Relaxed crystal structures

Ta3Co2 (P4/mbm), relaxed in r2SCAN:
{"group": "P4/mbm", "cell": {"a": 7.011, "c": 3.045}, "sites": [["Ta", "2a", 0, 0, 0], ["Ta", "4h", 0.1694, 0.6694, 0.5], ["Co", "4g", 0.3729, 0.8729, 0]]}

Nb2MoBe2 (P4/mbm), relaxed in r2SCAN:
{"group": "P4/mbm", "cell": {"a": 6.402, "c": 3.321}, "sites": [["Mo", "2a", 0, 0, 0], ["Nb", "4h", 0.1805, 0.6805, 0.5], ["Be", "4g", 0.3845, 0.8845, 0]]}

TiTa2Be2 (P4/mbm), relaxed in r2SCAN:
{"group": "P4/mbm", "cell": {"a": 6.492, "c": 3.31}, "sites": [["Ti", "2a", 0, 0, 0], ["Ta", "4h", 0.1777, 0.6777, 0.5], ["Be", "4g", 0.3854, 0.8854, 0]]}

TiTa2Be2 (P4/mbm), no spin, relaxed in r2SCAN:
{"group": "P4/mbm", "cell": {"a": 6.48, "c": 3.308}, "sites": [["Ti", "2a", 0, 0, 0], ["Ta", "4h", 0.1776, 0.6776, 0.5], ["Be", "4g", 0.3847, 0.8847, 0]]}

V3Be2 (P4/mbm), relaxed in r2SCAN:
{"group": "P4/mbm", "cell": {"a": 6.185, "c": 2.99}, "sites": [["V", "2a", 0, 0, 0], ["V", "4h", 0.1784, 0.6784, 0.5], ["Be", "4g", 0.3827, 0.8827, 0]]}
